Tetragonal LiCaGaP2 from first principles

This crystal was modelled from LiBaGaP2 (I-4m2; itself a randomly generated crystal) by replacing Ba by Ca.

Structure relaxed by PBEsol in the program Quantum ESPRESSO. Also run on that structure: G0W0@PBE (VASP) and r2SCAN (GPAW). Relaxed separately: the machine-learned potential PET-OMat-S.

Computing times, on virtual CPUs of a shared server
Method | k-points | One run
PBEsol (Quantum ESPRESSO) | 6×6×6 | not given
r2SCAN (GPAW) | 6×6×6 | 2.3 min on 2 CPUs
HSE06@PBE (GPAW) | 4×4×4 | 75 s on 2 CPUs
G0W0@PBE (VASP) | 3×3×3 | not given
PET-OMat-S | n/a | under 1 s on 1 CPU
One run is the wall time to compute the 5-atom cell from scratch, at fixed geometry with those k-points, plus any analysis of its bands, orbitals and charges, which differs between methods.

A machine-learned potential finds that this structure, once disturbed, distorts and gains at least 55 meV per atom. The G0W0@PBE k-mesh misses a band edge, which was reached by a step of 0.12 eV along the PBEsol bands. The formation energy's elemental references include orthorhombic P. In PBEsol, the conduction edge lies off the points of symmetry and was only roughly located, which at times puts the electron mass 10% or more off. In PBEsol, the valence edge lies off the points of symmetry and was only roughly located, which at times puts the hole mass 10% or more off.

Band gap (eV): PBEsol gives 0.44, G0W0@PBE gives 1.18, r2SCAN gives 0.81
Formation energy (eV/atom): PBEsol gives −0.729, PET-OMat-S gives −0.723
Volume per atom (Å³): PBEsol gives 17.96, PET-OMat-S gives 18.75
Harmonic-mean electron mass (m_e): PBEsol gives 0.272
Harmonic-mean hole mass (m_e): PBEsol gives 0.38
Highest TO phonon at Γ (cm⁻¹): PET-OMat-S gives 445

In PBEsol the gap is indirect; the valence edge is mainly P p.

At 0 K, PBEsol in the program VASP finds almost no stiffness against one strain.

data_LiCaGaP2
_symmetry_space_group_name_H-M 'I-4m2'
_symmetry_Int_Tables_number 119
_cell_length_a 3.807
_cell_length_b 3.807
_cell_length_c 12.393
_cell_angle_alpha 90
_cell_angle_beta 90
_cell_angle_gamma 90
loop_
_atom_site_label
_atom_site_fract_x
_atom_site_fract_y
_atom_site_fract_z
Li1 0 0.5 0.25
P1 0 0 0.1276
Ga1 0.5 0 0.25
Ca1 0 0 0.5